Relaxed surfaces of Sr2FeO3F (P4/nmm)

Miller indices refer to the conventional cell with roughly a = 3.9 Å, c = 13.2 Å. A slab's termination, or an adsorbate's site, needn't be the most stable one. Unless it was free, the lattice is the bulk crystal's, which may come from another functional.

A (101) slab (12 F, 12 Fe, 36 O and 24 Sr atoms), relaxed in r2SCAN+U:
84
Lattice="7.7293 0 0 3.8646 13.7102 0 0 0 26.5565" pbc="T T F"
O 2.898 2.799 7.62
O 6.763 2.799 7.62
Fe 0.966 3.214 7.93
Fe 4.831 3.214 7.93
O 4.83 4.899 8.69
O 8.695 4.899 8.69
F 6.763 12.023 8.878
F 10.628 12.023 8.878
Sr 2.898 0.69 9.217
Sr 6.763 0.69 9.217
Sr 4.831 7.28 9.183
Sr 8.696 7.28 9.183
O 2.899 8.987 9.386
O 6.763 8.987 9.386
O 0.966 2.144 9.532
O 4.831 2.144 9.532
Sr 4.831 10.781 9.872
Sr 8.696 10.781 9.872
Sr 2.898 4.18 10.176
Sr 6.763 4.18 10.176
O 2.898 6.522 10.871
O 6.763 6.522 10.871
F 4.831 13.151 10.852
F 8.695 13.15 10.853
Fe 2.899 8.42 11.276
Fe 6.763 8.42 11.276
O 2.898 1.727 11.435
O 6.763 1.727 11.435
O 4.831 8.749 11.377
O 8.696 8.749 11.377
Fe 0.966 2.028 11.56
Fe 4.831 2.028 11.56
O 4.831 3.869 12.071
O 8.695 3.869 12.071
F 6.763 10.919 12.103
F 10.628 10.919 12.103
Sr 4.831 6.279 12.734
Sr 8.696 6.279 12.734
Sr 6.763 13.299 12.851
Sr 10.628 13.299 12.851
O 0.966 1.173 13.299
O 4.831 1.173 13.299
O 2.899 8.18 13.257
O 6.763 8.179 13.257
Sr 4.831 9.764 13.705
Sr 8.695 9.764 13.706
Sr 2.898 3.074 13.823
Sr 6.763 3.074 13.823
O 2.899 5.484 14.485
O 6.763 5.484 14.485
F 4.83 12.144 14.453
F 8.696 12.144 14.453
Fe 2.899 7.325 14.997
Fe 6.763 7.325 14.997
O 4.831 7.626 15.122
O 8.696 7.626 15.122
O 2.898 0.604 15.18
O 6.763 0.604 15.18
Fe 0.966 0.932 15.28
Fe 4.831 0.933 15.28
O 0.966 2.83 15.685
O 4.831 2.83 15.685
F 2.898 9.912 15.705
F 6.763 9.913 15.704
Sr 4.831 5.173 16.38
Sr 8.696 5.173 16.381
Sr 6.763 12.282 16.684
Sr 10.628 12.282 16.684
O 2.899 7.208 17.024
O 6.763 7.209 17.024
O 0.966 0.366 17.17
O 4.83 0.366 17.17
Sr 4.831 8.663 17.34
Sr 8.696 8.663 17.34
Sr 2.898 2.073 17.373
Sr 6.763 2.073 17.373
F 4.831 11.04 17.678
F 8.695 11.04 17.678
O 2.899 4.454 17.867
O 6.764 4.454 17.866
Fe 2.899 6.139 18.626
Fe 6.763 6.139 18.626
O 4.831 6.554 18.936
O 8.696 6.554 18.936

A (001) slab (4 F, 4 Fe, 12 O and 8 Sr atoms), relaxed in r2SCAN+U:
28
Lattice="5.4654 0 0 0 5.4654 0 0 0 26.8229" pbc="T T F"
F 0 1.366 7.792
F 2.733 4.099 7.792
Sr 2.733 1.366 8.472
Sr 0 4.099 8.472
O 1.366 0 10.067
O 4.099 0 10.067
O 1.366 2.733 10.067
O 4.099 2.733 10.067
Fe 0 1.366 10.397
Fe 2.733 4.099 10.397
Sr 2.733 1.366 12.044
Sr 0 4.099 12.044
O 0 1.366 12.32
O 2.733 4.099 12.32
O 2.733 1.366 14.503
O 0 4.099 14.503
Sr 0 1.366 14.779
Sr 2.733 4.099 14.779
Fe 2.733 1.366 16.426
Fe 0 4.099 16.426
O 1.366 0 16.756
O 4.099 0 16.756
O 1.366 2.733 16.756
O 4.099 2.733 16.756
Sr 0 1.366 18.351
Sr 2.733 4.099 18.351
F 2.733 1.366 19.031
F 0 4.099 19.031

A (110) slab (8 F, 8 Fe, 24 O and 16 Sr atoms), relaxed in r2SCAN+U:
56
Lattice="5.4654 0 0 0 13.1543 0 0 0 26.3309" pbc="T T F"
O 0.027 3.349 7.908
O 2.76 9.805 7.908
Sr 1.127 1.595 9.076
Fe 4.21 3.668 9.142
Sr 1.347 5.239 9.116
Sr 4.08 7.915 9.116
Fe 1.477 9.486 9.142
Sr 3.859 11.559 9.076
O 3.978 5.532 9.297
O 1.245 7.622 9.297
F 4.293 0.757 9.411
F 1.561 12.397 9.411
O 2.622 3.154 10.141
O 5.354 10.001 10.141
O 5.391 3.285 10.612
O 2.658 9.869 10.612
Sr 4.097 1.56 11.801
Fe 1.416 3.554 11.802
Sr 4.139 5.232 11.842
O 1.43 5.463 11.801
O 4.163 7.691 11.801
Sr 1.407 7.923 11.842
Fe 4.149 9.601 11.802
Sr 1.364 11.595 11.801
F 1.317 0.934 11.909
F 4.05 12.22 11.909
O 2.862 3.254 13.035
O 0.129 9.9 13.035
O 0.129 3.254 13.298
O 2.862 9.901 13.298
F 4.049 0.934 14.423
F 1.316 12.221 14.423
Sr 1.364 1.559 14.532
Fe 4.149 3.554 14.531
Sr 1.407 5.232 14.49
O 4.163 5.463 14.531
O 1.431 7.691 14.531
Sr 4.14 7.923 14.49
Fe 1.416 9.601 14.531
Sr 4.097 11.595 14.532
O 2.659 3.285 15.721
O 5.391 9.869 15.721
O 5.354 3.153 16.191
O 2.622 10.001 16.191
F 1.562 0.756 16.922
F 4.294 12.398 16.922
O 1.244 5.532 17.035
O 3.977 7.622 17.035
Fe 1.477 3.668 17.19
Sr 4.08 5.24 17.216
Sr 1.347 7.915 17.216
Fe 4.21 9.486 17.19
Sr 3.859 1.595 17.257
Sr 1.127 11.559 17.257
O 2.76 3.349 18.425
O 0.027 9.805 18.425

A (102) slab (16 F, 16 Fe, 48 O and 32 Sr atoms), relaxed in r2SCAN+U:
112
Lattice="7.7293 0 0 0 15.257 0 0 0 30.4529" pbc="T T F"
O 2.899 2.357 7.596
O 6.763 2.357 7.596
Fe 0.966 2.732 8.016
Fe 4.831 2.732 8.016
Sr 2.899 15.254 8.681
Sr 6.763 15.254 8.681
O 0.966 4.17 9.157
O 4.831 4.17 9.157
O 0.966 1.358 9.347
O 4.831 1.358 9.347
F 0.966 13.827 9.525
F 4.831 13.827 9.525
Sr 0.966 6.317 10.274
Sr 4.831 6.317 10.274
Sr 2.899 3.079 10.458
Sr 6.763 3.079 10.458
O 2.899 7.86 10.88
O 6.763 7.86 10.88
O 2.899 0.381 11.035
O 6.763 0.381 11.035
F 2.899 10.884 11.146
F 6.763 10.884 11.146
Fe 0.966 0.637 11.244
Fe 4.831 0.637 11.244
O 2.899 5.118 11.729
O 6.763 5.118 11.729
Sr 0.966 9.491 11.804
Sr 4.831 9.491 11.804
Sr 2.898 13.163 11.863
Sr 6.763 13.163 11.863
O 0.966 2.253 12.247
O 4.831 2.253 12.248
Fe 2.899 6.858 12.588
Fe 6.763 6.858 12.588
O 0.966 14.535 12.622
O 4.831 14.535 12.622
O 0.966 7.142 12.76
O 4.831 7.142 12.761
F 0.966 11.547 13.287
F 4.831 11.547 13.287
Sr 0.966 4.441 13.483
Sr 4.831 4.441 13.483
Sr 2.899 1.059 13.732
Sr 6.763 1.059 13.732
F 2.898 9.06 13.948
F 6.763 9.06 13.948
O 2.898 13.633 14.327
O 6.763 13.633 14.327
O 2.899 6.105 14.434
O 6.763 6.105 14.434
Fe 0.966 13.893 14.506
Fe 4.831 13.893 14.505
O 2.898 3.184 15.016
O 6.763 3.184 15.016
Sr 2.898 11.225 15.181
Sr 6.763 11.225 15.181
Sr 0.966 7.542 15.272
Sr 4.831 7.542 15.272
O 0.966 0.326 15.437
O 4.831 0.326 15.437
Fe 2.898 4.874 15.947
Fe 6.763 4.874 15.947
O 0.966 12.662 16.019
O 4.831 12.662 16.019
O 0.966 5.134 16.126
O 4.831 5.134 16.126
F 0.966 9.707 16.505
F 4.831 9.707 16.505
Sr 0.966 2.451 16.721
Sr 4.831 2.451 16.721
Sr 2.898 14.326 16.969
Sr 6.763 14.326 16.969
F 2.898 7.22 17.166
F 6.763 7.22 17.166
O 2.898 11.625 17.692
O 6.763 11.625 17.692
O 2.898 4.232 17.831
O 6.763 4.232 17.831
Fe 0.966 11.909 17.865
Fe 4.831 11.909 17.865
O 2.898 1.257 18.205
O 6.763 1.257 18.205
Sr 0.966 5.603 18.59
Sr 4.831 5.603 18.59
Sr 2.898 9.276 18.649
Sr 6.763 9.276 18.649
O 0.966 13.649 18.724
O 4.831 13.649 18.724
Fe 2.898 2.873 19.209
Fe 6.763 2.873 19.209
F 0.966 7.883 19.307
F 4.831 7.883 19.307
O 0.966 3.129 19.418
O 4.831 3.129 19.418
O 0.966 10.907 19.573
O 4.831 10.907 19.573
Sr 0.966 0.431 19.995
Sr 4.831 0.431 19.995
Sr 2.898 12.45 20.178
Sr 6.763 12.45 20.178
F 2.898 4.94 20.928
F 6.763 4.94 20.927
O 2.898 2.152 21.106
O 6.763 2.152 21.106
O 2.899 14.597 21.296
O 6.763 14.597 21.296
Sr 0.966 3.513 21.771
Sr 4.831 3.513 21.771
Fe 2.898 0.778 22.437
Fe 6.763 0.778 22.437
O 0.966 1.153 22.857
O 4.831 1.153 22.857

A (100) slab (12 F, 12 Fe, 36 O and 24 Sr atoms), relaxed in r2SCAN+U:
84
Lattice="7.7293 0 0 0 13.1543 0 0 0 25.0616" pbc="T T F"
O 0.966 9.669 7.435
O 4.83 9.669 7.435
Fe 2.898 9.265 7.643
Fe 6.763 9.265 7.643
O 0.967 3.226 7.701
O 4.831 3.226 7.701
Sr 2.899 1.628 7.947
Sr 6.763 1.628 7.947
Sr 2.899 5.091 7.946
Sr 6.764 5.091 7.946
O 2.898 7.435 7.975
O 6.762 7.435 7.975
F 2.898 12.441 8.058
F 6.763 12.441 8.058
Sr 0.966 11.473 9.316
Sr 4.831 11.473 9.316
O 2.898 9.83 9.482
O 6.763 9.83 9.482
Sr 0.966 7.854 9.591
Sr 4.831 7.854 9.591
F 0.966 0.932 9.66
F 4.831 0.932 9.66
Fe 0.966 3.478 9.739
Fe 4.831 3.478 9.739
O 0.967 5.388 9.691
O 4.831 5.388 9.691
O 2.899 3.189 9.75
O 6.763 3.189 9.75
Fe 2.898 9.576 11.442
Fe 6.763 9.576 11.442
O 0.966 9.926 11.413
O 4.831 9.926 11.413
O 2.898 7.656 11.567
O 6.763 7.656 11.567
F 2.898 12.276 11.611
F 6.763 12.276 11.612
O 0.966 3.211 11.678
O 4.831 3.211 11.678
Sr 2.899 5.175 11.668
Sr 6.763 5.175 11.668
Sr 2.899 1.579 11.754
Sr 6.763 1.579 11.754
Sr 0.966 11.575 13.307
Sr 4.831 11.575 13.307
Sr 0.966 7.98 13.393
Sr 4.831 7.98 13.393
O 2.898 9.943 13.384
O 6.763 9.943 13.384
F 0.966 0.878 13.45
F 4.831 0.878 13.45
O 0.966 5.498 13.495
O 4.831 5.498 13.495
O 2.899 3.229 13.648
O 6.763 3.229 13.648
Fe 0.966 3.578 13.62
Fe 4.831 3.578 13.62
Fe 2.898 9.676 15.323
Fe 6.763 9.676 15.323
O 0.966 9.965 15.312
O 4.83 9.965 15.312
O 2.898 7.766 15.371
O 6.763 7.766 15.371
F 2.898 12.222 15.402
F 6.763 12.222 15.402
Sr 2.899 5.3 15.471
Sr 6.763 5.3 15.471
O 0.966 3.324 15.58
O 4.831 3.324 15.58
Sr 2.899 1.681 15.746
Sr 6.763 1.681 15.746
F 0.966 0.713 17.003
F 4.831 0.713 17.003
O 0.967 5.719 17.087
O 4.832 5.719 17.087
Sr 0.966 8.063 17.115
Sr 4.83 8.063 17.115
Sr 0.966 11.527 17.115
Sr 4.83 11.527 17.115
Fe 0.966 3.889 17.419
Fe 4.831 3.889 17.419
O 2.898 9.928 17.361
O 6.763 9.928 17.361
O 2.899 3.485 17.627
O 6.764 3.485 17.627

A (111) slab (16 F, 16 Fe, 48 O and 32 Sr atoms), relaxed in r2SCAN+U with the first 42 atoms held:
112
Lattice="5.4654 0 0 0 26.8703 0 0 0 26.1024" pbc="T T F"
F 4.099 13.171 11.232
F 1.366 26.606 11.232
Sr 4.099 0.471 11.385
Sr 1.366 13.906 11.385
O 0 8.883 11.737
O 2.733 8.883 11.737
O 0 22.318 11.737
O 2.733 22.318 11.737
Fe 1.366 2.39 11.784
Fe 4.099 15.825 11.784
Sr 4.099 3.982 12.114
Sr 1.366 17.417 12.114
O 1.366 4.265 12.173
O 4.099 17.7 12.173
O 4.099 6.391 12.615
O 1.366 19.827 12.615
Sr 1.366 6.674 12.674
Sr 4.099 20.109 12.674
Fe 4.099 8.266 13.004
Fe 1.366 21.701 13.004
O 0 1.773 13.051
O 2.733 1.773 13.051
O 0 15.209 13.051
O 2.733 15.209 13.051
Sr 1.366 10.185 13.403
Sr 4.099 23.62 13.403
F 4.099 10.92 13.556
F 1.366 24.355 13.556
F 1.366 12.615 13.908
F 4.099 26.05 13.908
Sr 4.099 13.35 14.061
Sr 1.366 26.785 14.061
O 0 8.327 14.413
O 2.733 8.327 14.413
O 0 21.762 14.413
O 2.733 21.762 14.413
Fe 4.099 1.834 14.459
Fe 1.366 15.269 14.459
Sr 1.366 3.426 14.79
O 4.099 3.709 14.849
Sr 4.099 16.861 14.79
O 1.366 17.144 14.849
O 0.063 2.909 7.89
O 5.403 16.344 7.889
Sr 1.466 11.155 8.341
Sr 3.999 24.59 8.341
F 3.835 11.996 8.428
F 1.631 25.431 8.428
Sr 1.177 0.955 8.765
Sr 4.288 14.39 8.765
F 4.349 0.031 8.876
F 1.116 13.466 8.877
Fe 4.241 3.042 9.153
O 2.665 9.312 9.207
O 0.101 9.413 9.207
Fe 1.224 16.477 9.153
O 2.801 22.747 9.207
O 5.365 22.848 9.207
Sr 1.364 4.599 9.502
Sr 4.101 18.035 9.502
O 4.024 4.841 9.67
O 1.441 18.276 9.67
Sr 4.106 7.302 9.968
Sr 1.359 20.737 9.968
O 2.666 2.345 10.123
O 2.8 15.78 10.123
O 1.322 6.892 10.168
O 4.143 20.327 10.168
Fe 1.363 8.793 10.334
Fe 4.103 22.228 10.334
O 5.418 2.359 10.502
O 0.048 15.794 10.502
Sr 4.095 10.728 10.716
Sr 1.371 24.163 10.716
F 1.425 11.474 10.931
F 4.041 24.91 10.931
Sr 4.097 6.126 15.246
Sr 1.369 19.561 15.246
O 1.421 5.861 15.356
O 4.044 19.296 15.356
O 2.669 1.307 15.616
O 2.797 14.742 15.616
Fe 1.371 7.794 15.749
Fe 4.094 21.23 15.749
F 1.226 10.432 15.947
F 4.24 23.868 15.947
O 5.368 1.121 15.951
Sr 4.134 9.649 16.044
O 0.098 14.556 15.951
Sr 1.332 23.084 16.044
F 3.936 12.062 16.263
F 1.53 25.498 16.263
Sr 1.572 12.731 16.67
Sr 3.894 26.167 16.67
Fe 1.475 1.352 17.107
O 0.002 7.683 17.112
Fe 3.991 14.787 17.107
O 5.465 21.116 17.111
O 2.642 7.945 17.188
O 2.825 21.382 17.189
O 1.234 3.223 17.333
O 4.233 16.658 17.333
Sr 4.054 2.891 17.482
Sr 1.412 16.326 17.482
Sr 1.32 5.539 17.857
Sr 4.146 18.974 17.857
Fe 4.008 7.069 18.048
Fe 1.459 20.504 18.048
O 3.927 5.21 18.054
O 1.54 18.646 18.054
O 2.776 0.784 18.227
O 2.69 14.22 18.227

A (112) slab (12 F, 12 Fe, 36 O and 24 Sr atoms), relaxed in r2SCAN+U:
84
Lattice="5.4654 0 0 0 14.2445 0 0 0 30.3206" pbc="T T F"
Fe 4.099 2.328 8.015
O 4.099 4.154 8.349
Sr 1.366 3.786 8.51
Sr 1.366 10.509 8.555
O 0.045 1.393 8.735
O 2.688 1.393 8.735
F 4.099 11.262 8.812
O 0.085 8.555 9.018
O 2.648 8.555 9.018
Sr 4.099 6.407 9.314
O 1.366 5.924 9.479
F 1.366 12.733 9.456
Sr 4.099 13.634 9.469
Fe 1.366 7.764 10.006
Fe 1.366 1.152 10.123
Sr 4.099 9.59 10.769
O 1.366 2.951 10.898
Sr 4.099 2.701 10.953
F 1.366 10.287 11.109
O 2.74 0.369 11.322
O 5.458 0.369 11.322
O 0.034 7.563 11.4
O 2.699 7.563 11.4
O 4.099 4.961 11.84
F 4.099 11.872 11.832
Sr 1.366 5.239 11.914
Sr 1.366 12.59 12.005
Fe 4.099 6.725 12.537
Fe 4.099 0.144 12.731
Sr 1.366 1.648 13.342
Sr 1.366 8.555 13.291
O 4.099 1.928 13.457
F 4.099 9.224 13.571
O 2.735 6.539 13.929
O 5.463 6.539 13.929
O 0.002 13.583 13.878
O 2.731 13.583 13.878
F 1.366 10.85 14.248
O 1.366 3.917 14.317
Sr 4.099 4.192 14.452
Sr 4.099 11.541 14.503
Fe 1.366 5.684 15.048
Fe 1.366 13.368 15.272
Sr 4.099 7.512 15.817
Sr 4.099 0.615 15.869
O 1.366 0.891 16.004
F 1.366 8.202 16.073
O 0.002 5.469 16.442
O 2.731 5.469 16.442
O 2.735 12.514 16.392
O 5.463 12.514 16.392
F 4.099 9.828 16.75
O 4.099 2.879 16.864
Sr 1.366 3.16 16.979
Sr 1.366 10.497 17.029
Fe 4.099 4.664 17.59
Fe 4.099 12.328 17.784
Sr 1.366 6.462 18.316
Sr 1.366 13.813 18.406
F 4.099 7.179 18.489
O 4.099 14.091 18.481
O 0.034 11.49 18.92
O 2.699 11.49 18.92
O 2.74 4.439 18.998
O 5.458 4.439 18.998
F 1.366 8.765 19.212
O 1.366 1.857 19.423
Sr 4.099 2.107 19.368
Sr 4.099 9.462 19.552
Fe 1.366 3.656 20.197
Fe 1.366 11.288 20.315
O 1.366 13.128 20.842
Sr 4.099 5.418 20.851
F 1.366 6.319 20.864
Sr 4.099 12.646 21.007
O 0.085 10.497 21.302
O 2.648 10.497 21.302
F 4.099 7.79 21.508
O 0.045 3.414 21.586
O 2.688 3.414 21.586
Sr 1.366 1.022 21.81
Sr 1.366 8.544 21.765
O 4.099 0.654 21.971
Fe 4.099 2.48 22.306
